Relaxed surfaces of Ag3Al2O4 (P-3m1)

Miller indices refer to the conventional cell with roughly a = 2.9 Å, c = 14.7 Å. A slab's termination, or an adsorbate's site, needn't be the most stable one. Unless it was free, the lattice is the bulk crystal's, which may come from another functional.

A (10-12) slab (15 Ag, 10 Al and 20 O atoms), relaxed in r2SCAN:
45
Lattice="2.8735 0 0 0 15.5427 0 0 0 25.1739" pbc="T T F"
O 0 12.061 7.251
O 0 2.782 7.672
Ag 0 7.624 7.676
Al 1.437 11.06 7.804
Ag 0 14.067 7.782
Ag 0 4.915 8.041
O 0 9.781 8.042
Al 1.437 1.81 8.227
O 0 0.498 8.484
O 1.437 11.211 9.631
Ag 1.437 6.702 9.868
Al 0 10.003 10.031
O 1.437 1.966 10.051
Ag 1.437 13.214 10.224
Al 0 0.796 10.472
O 1.437 8.85 10.457
Ag 1.437 4.095 10.559
O 1.437 15.172 10.905
O 0 10.366 11.911
Ag 0 5.922 12.242
O 0 1.135 12.347
Al 1.437 9.181 12.357
Ag 0 12.355 12.587
O 0 8.033 12.827
Al 1.437 15.529 12.817
Ag 0 3.246 12.932
O 0 14.345 13.262
O 1.437 9.539 14.269
Ag 1.437 5.072 14.615
O 1.437 0.318 14.717
Al 0 8.372 14.702
Ag 1.437 11.496 14.95
O 1.437 7.201 15.123
Al 0 14.707 15.143
Ag 1.437 2.466 15.306
O 1.437 13.499 15.543
O 0 8.669 16.69
Al 1.437 7.358 16.947
Ag 0 4.253 17.133
O 0 14.929 17.132
Ag 0 10.643 17.392
Al 1.437 13.651 17.37
Ag 0 1.543 17.498
O 0 6.386 17.502
O 0 12.65 17.923

A (10-11) slab (15 Ag, 10 Al and 20 O atoms), relaxed in r2SCAN:
45
Lattice="2.8735 0 0 1.4367 14.9331 0 0 0 26.1492" pbc="T T F"
O 1.437 3.873 7.23
Ag 1.437 6.01 7.621
Al 2.873 3.016 7.949
O 2.873 12.553 7.887
Ag 2.873 14.626 8.067
O 1.437 1.761 8.423
Al 1.437 11.653 8.594
Ag 2.873 8.229 8.719
O 2.873 10.424 9.042
O 2.873 3.478 9.726
Ag 2.873 5.677 10.034
Al 1.437 2.387 10.328
O 1.437 12.104 10.371
Ag 1.437 14.182 10.608
O 2.873 1.296 10.939
Al 2.873 10.972 10.95
Ag 1.437 7.749 11.222
O 1.437 9.903 11.554
O 1.437 3.004 12.134
Ag 1.437 5.172 12.47
Al 2.873 1.933 12.765
O 2.873 11.614 12.757
Ag 2.873 13.689 13.075
O 1.437 0.831 13.392
Al 1.437 10.512 13.384
Ag 2.873 7.273 13.68
O 2.873 9.441 14.015
O 2.873 2.542 14.595
Ag 2.873 4.696 14.927
Al 1.437 1.473 15.199
O 1.437 11.149 15.211
Ag 1.437 13.196 15.541
O 2.873 0.341 15.778
Al 2.873 10.058 15.822
Ag 1.437 6.768 16.116
O 1.437 8.966 16.423
O 1.437 2.021 17.107
Ag 1.437 4.216 17.43
Al 2.873 0.792 17.555
O 2.873 10.684 17.726
Ag 2.873 12.752 18.082
Al 1.437 9.428 18.2
O 2.873 14.825 18.262
Ag 2.873 6.435 18.528
O 2.873 8.572 18.919

A (10-15) slab (36 Ag, 24 Al and 48 O atoms), relaxed in r2SCAN:
108
Lattice="5.747 0 0 1.4367 19.2775 0 0 0 25.8045" pbc="T T F"
Ag 1.437 19.244 7.327
O 2.875 16.018 7.827
O 5.75 16.017 7.827
O 2.875 13.613 7.882
O 5.749 13.613 7.882
Ag 1.442 7.584 8.017
Ag 4.313 7.585 8.016
Al 1.439 14.817 8.018
Al 4.312 14.816 8.015
Ag 1.425 10.273 8.344
Ag 4.301 10.274 8.343
O 5.746 1.74 8.488
O 2.872 1.764 8.503
O 5.746 4.129 8.483
O 2.872 4.19 8.499
Al 1.462 3.01 8.688
Al 4.283 3.01 8.689
Ag 2.898 17.675 9.026
Ag 5.723 17.675 9.025
O 1.438 11.915 9.728
O 4.312 11.915 9.727
Al 2.875 13.158 9.706
Al 5.749 13.157 9.706
Ag 2.877 5.885 9.802
Ag 5.749 5.854 9.773
O 1.439 14.434 9.839
O 4.312 14.434 9.837
Ag 2.875 8.629 10.228
Ag 5.747 8.615 10.228
Al 2.873 1.288 10.346
O 1.433 0.015 10.36
O 4.312 0.015 10.36
Al 5.746 1.299 10.403
O 1.425 2.543 10.47
O 4.32 2.544 10.47
Ag 1.437 16.106 11.04
Ag 4.311 16.102 11.043
O 2.876 10.282 11.624
O 5.747 10.279 11.622
Al 1.438 11.541 11.607
Al 4.312 11.542 11.606
O 2.875 12.799 11.616
O 5.748 12.798 11.616
Ag 1.437 4.275 11.793
Ag 4.312 4.278 11.795
Ag 1.435 7.009 12.107
Ag 4.309 7.016 12.118
O 2.872 0.944 12.251
O 5.746 0.942 12.268
O 1.436 17.725 12.311
O 4.309 17.723 12.31
Al 2.875 18.994 12.293
Al 5.743 18.994 12.292
Ag 2.873 14.459 12.902
Ag 5.748 14.459 12.902
O 1.438 8.699 13.536
Al 2.877 9.924 13.512
Al 5.746 9.923 13.511
O 1.437 11.193 13.494
O 4.312 11.194 13.494
O 4.312 8.696 13.553
Ag 2.875 2.624 13.687
Ag 5.749 2.631 13.698
Ag 2.871 5.362 14.009
Ag 5.747 5.365 14.011
O 2.873 16.119 14.188
O 5.746 16.118 14.188
Al 1.436 17.377 14.197
Al 4.309 17.376 14.199
O 2.873 18.639 14.183
O 5.745 18.635 14.18
Ag 1.436 12.812 14.765
Ag 4.31 12.816 14.761
O 2.864 7.097 15.334
O 5.759 7.097 15.335
Al 1.438 8.341 15.401
O 2.872 9.625 15.445
O 5.751 9.625 15.445
Al 4.311 8.352 15.459
Ag 1.437 1.025 15.576
Ag 4.309 1.011 15.576
Ag 1.435 3.787 16.032
Ag 4.307 3.756 16.002
O 1.435 14.484 15.966
O 4.308 14.483 15.967
Al 2.872 15.76 16.099
Al 5.746 15.76 16.099
O 1.435 17.003 16.077
O 4.309 17.003 16.077
Ag 2.897 11.243 16.779
Ag 5.723 11.242 16.779
Al 2.901 6.631 17.116
Al 5.722 6.631 17.116
O 4.312 5.45 17.306
O 1.438 5.511 17.322
O 1.438 7.9 17.317
O 4.312 7.876 17.301
Ag 1.448 18.645 17.461
Ag 4.32 18.644 17.462
Ag 2.871 2.056 17.789
Ag 5.742 2.056 17.788
Al 1.435 14.101 17.786
Al 4.309 14.102 17.79
O 2.872 15.305 17.923
O 5.745 15.304 17.923
O 2.871 12.9 17.978
O 5.746 12.9 17.978
Ag 1.437 9.674 18.477

A (10-14) slab (15 Ag, 10 Al and 20 O atoms), relaxed in r2SCAN:
45
Lattice="2.8735 0 0 0 17.7732 0 0 0 24.997" pbc="T T F"
O 0 10.431 7.382
O 0 8.041 7.639
Al 1.437 9.262 7.662
Ag 1.437 2.072 8.339
Ag 0 12.262 8.297
Ag 1.437 4.786 8.392
O 0 16.457 9.131
O 0 14.056 9.409
Al 0 7.771 9.496
O 1.437 9.041 9.514
Al 1.437 15.375 9.467
O 1.437 6.527 9.639
Ag 0 0.518 10.284
Ag 0 3.311 10.438
Ag 1.437 10.871 10.47
O 1.437 15.13 11.283
O 0 7.587 11.437
Al 0 13.88 11.411
Al 1.437 6.348 11.538
O 1.437 12.653 11.532
O 0 5.086 11.682
Ag 1.437 1.872 12.464
Ag 0 9.411 12.498
Ag 1.437 16.949 12.533
O 0 13.736 13.315
O 1.437 6.169 13.465
Al 1.437 12.473 13.459
Al 0 4.942 13.586
O 0 11.235 13.56
O 1.437 3.692 13.714
Ag 1.437 7.95 14.527
Ag 0 15.51 14.559
Ag 0 0.53 14.713
O 1.437 12.295 15.358
Al 1.437 3.447 15.53
O 1.437 9.781 15.482
Al 0 11.051 15.501
O 0 4.766 15.588
O 0 2.365 15.866
Ag 1.437 14.036 16.605
Ag 0 6.56 16.7
Ag 1.437 16.75 16.658
Al 1.437 9.56 17.335
O 0 10.781 17.358
O 0 8.391 17.615

A (10-13) slab (15 Ag, 10 Al and 20 O atoms), relaxed in r2SCAN with the first 18 atoms held:
45
Lattice="2.8735 0 0 1.4367 16.5087 0 0 0 25.5504" pbc="T T F"
Ag 1.437 12.007 10.743
O 1.437 16.336 11.078
Al 2.873 15.116 11.389
Ag 2.873 4.603 11.639
O 1.437 13.879 11.692
O 2.873 9.01 12.013
Ag 2.873 1.777 12.066
Al 1.437 7.773 12.316
O 2.873 6.553 12.627
Ag 2.873 10.882 12.962
O 2.873 15.211 13.297
Al 1.437 13.991 13.609
Ag 1.437 3.478 13.859
O 2.873 12.754 13.911
O 1.437 7.885 14.233
Ag 1.437 0.652 14.286
Al 2.873 6.648 14.536
O 1.437 5.427 14.847
Ag 2.873 6.875 7.345
Ag 2.873 4.178 7.571
O 2.873 11.262 7.599
Al 1.437 10.215 8.025
O 2.873 8.9 8.1
Ag 2.873 13.181 8.421
O 1.437 0.9 8.796
Al 1.437 16.371 9.258
O 2.873 15.053 9.372
Ag 1.437 5.674 9.48
Ag 1.437 2.878 9.711
O 1.437 10.112 9.851
Al 2.873 8.882 10.105
O 1.437 7.672 10.38
Ag 1.437 9.721 15.18
O 1.437 14.076 15.532
Al 2.873 12.873 15.846
O 1.437 11.599 15.993
Ag 2.873 2.311 16.259
Ag 1.437 16.057 16.419
O 2.873 6.713 16.555
Al 1.437 5.361 16.664
O 2.873 4.33 17.077
Ag 2.873 8.58 17.501
O 2.873 12.81 17.728
Al 1.437 11.605 17.848
O 2.873 10.47 18.258

A (10-18) slab (21 Ag, 14 Al and 28 O atoms), relaxed in r2SCAN:
63
Lattice="2.8735 0 0 0 24.7617 0 0 0 24.7984" pbc="T T F"
O 0 4.552 7.291
Al 1.437 5.703 7.602
O 0 6.933 7.62
Ag 1.437 10.58 7.74
Ag 0 22.591 7.877
O 0 14.483 8.055
Ag 0 0.605 8.276
Al 1.437 15.539 8.634
O 1.437 2.503 8.92
O 0 16.718 8.923
Al 0 3.79 9.007
Ag 0 8.489 8.956
O 1.437 12.169 9.154
O 1.437 5.025 9.333
Ag 1.437 20.621 9.431
Al 0 13.383 9.56
Ag 1.437 23.39 10.091
O 1.437 14.497 10.175
Ag 0 18.288 10.332
O 0 9.97 10.487
O 0 0.78 10.667
Ag 1.437 6.561 10.7
Al 1.437 2.049 10.796
O 0 3.268 10.911
Al 1.437 11.27 10.852
O 0 12.405 11.212
Ag 1.437 15.964 11.772
Ag 0 20.582 11.866
O 1.437 8.023 12.148
Al 0 9.278 12.301
O 1.437 23.792 12.251
Ag 0 4.754 12.399
Al 0 0.23 12.498
O 1.437 10.478 12.548
O 1.437 1.485 12.651
Ag 0 13.688 12.932
Ag 1.437 18.306 13.026
O 0 21.864 13.586
O 0 6.24 13.887
Al 1.437 23 13.946
Al 1.437 7.459 14.002
Ag 1.437 2.948 14.099
O 0 8.729 14.132
O 0 24.3 14.312
Ag 0 15.982 14.466
O 1.437 19.772 14.624
Ag 1.437 10.88 14.707
Al 0 20.887 15.238
Ag 1.437 13.649 15.368
O 1.437 4.483 15.466
O 1.437 22.101 15.644
Ag 0 1.019 15.842
Al 0 5.718 15.792
O 1.437 7.005 15.878
O 0 17.552 15.876
Al 1.437 18.731 16.165
Ag 0 8.903 16.522
O 0 19.787 16.744
Ag 0 11.678 16.921
Ag 1.437 23.69 17.059
O 0 2.575 17.179
Al 1.437 3.805 17.196
O 0 4.956 17.507

A (10-16) slab (36 Ag, 24 Al and 48 O atoms), relaxed in r2SCAN:
108
Lattice="5.747 0 0 0 20.97 0 0 0 24.884" pbc="T T F"
O 1.437 15.341 7.307
O 4.31 15.341 7.307
Ag 0 20.895 7.322
O 1.435 17.74 7.48
O 4.312 17.74 7.48
Ag 0 11.853 7.583
Ag 2.873 11.853 7.583
Al 0 16.525 7.556
Al 2.873 16.525 7.552
O 0 1.539 8.71
O 2.873 1.563 8.73
Ag 1.438 7.45 8.698
Ag 4.309 7.45 8.698
O 0 3.92 8.9
O 2.873 3.979 8.924
Ag 1.464 19.218 8.896
Ag 4.283 19.218 8.896
Al 1.463 2.793 9.017
Al 4.284 2.793 9.017
O 0 13.469 8.989
O 2.873 13.47 8.988
Al 1.437 14.715 9.076
Al 4.31 14.715 9.076
Ag 1.436 10.071 9.222
Ag 4.311 10.071 9.222
O 0 15.965 9.333
O 2.873 15.966 9.331
Ag 0 5.589 10.262
Ag 2.873 5.621 10.295
O 1.434 20.647 10.433
O 4.313 20.647 10.433
Al 2.873 0.942 10.522
Al 0 0.945 10.576
O 1.438 11.67 10.718
O 4.309 11.67 10.718
Ag 0 17.466 10.743
Ag 2.873 17.46 10.747
O 1.425 2.182 10.759
O 4.322 2.182 10.759
Al 0 12.925 10.826
Al 2.873 12.926 10.825
O 1.437 14.175 10.949
O 4.31 14.175 10.949
Ag 0 8.282 11.024
Ag 2.873 8.3 11.036
Ag 1.435 3.86 12.165
Ag 4.312 3.86 12.165
O 0 18.909 12.217
O 2.873 18.907 12.217
Al 1.439 20.165 12.321
Al 4.308 20.165 12.321
O 0 0.427 12.414
O 2.873 0.428 12.396
Ag 1.435 15.654 12.442
Ag 4.312 15.654 12.442
O 0 9.911 12.47
O 2.873 9.911 12.488
Al 1.439 11.143 12.563
Al 4.308 11.143 12.563
Ag 1.435 6.479 12.719
Ag 4.312 6.479 12.719
O 0 12.399 12.667
O 2.873 12.402 12.667
Ag 2.873 2.038 13.848
Ag 0 2.056 13.86
O 1.437 17.134 13.935
O 4.31 17.134 13.935
O 1.425 8.157 14.125
O 4.322 8.157 14.125
Ag 0 13.842 14.141
Ag 2.873 13.849 14.137
Al 0 18.383 14.058
Al 2.873 18.382 14.059
O 1.438 19.639 14.166
O 4.309 19.639 14.166
Al 0 9.394 14.308
Al 2.873 9.397 14.362
O 1.434 10.662 14.451
O 4.313 10.662 14.451
Ag 2.873 4.718 14.589
Ag 0 4.75 14.622
O 0 15.344 15.551
O 2.873 15.343 15.553
Ag 1.436 0.268 15.662
Ag 4.311 0.268 15.662
Al 1.437 16.594 15.808
Al 4.31 16.594 15.808
Al 1.463 7.546 15.867
Al 4.284 7.546 15.867
O 0 17.84 15.895
O 2.873 17.839 15.896
O 0 6.419 15.984
O 2.873 6.359 15.96
Ag 1.464 12.091 15.988
Ag 4.283 12.091 15.988
Ag 1.438 2.888 16.186
Ag 4.309 2.888 16.186
O 0 8.8 16.174
O 2.873 8.776 16.154
Al 0 14.784 17.328
Al 2.873 14.784 17.332
Ag 0 19.456 17.301
Ag 2.873 19.456 17.301
O 1.435 13.569 17.404
O 4.312 13.569 17.404
Ag 0 10.413 17.562
O 1.437 15.968 17.577
O 4.31 15.968 17.577

A (0001) slab (3 Ag, 2 Al and 4 O atoms), relaxed in r2SCAN:
9
Lattice="2.8735 0 0 -1.4367 2.4885 0 0 0 26.7965" pbc="T T F"
Ag 1.437 0.83 7.173
O 1.437 0.83 9.389
Al 0 1.659 10.331
O 0 0 11.3
Ag 0 0 13.398
O 0 0 15.496
Al 1.437 0.83 16.465
O 0 1.659 17.408
Ag 0 1.659 19.623
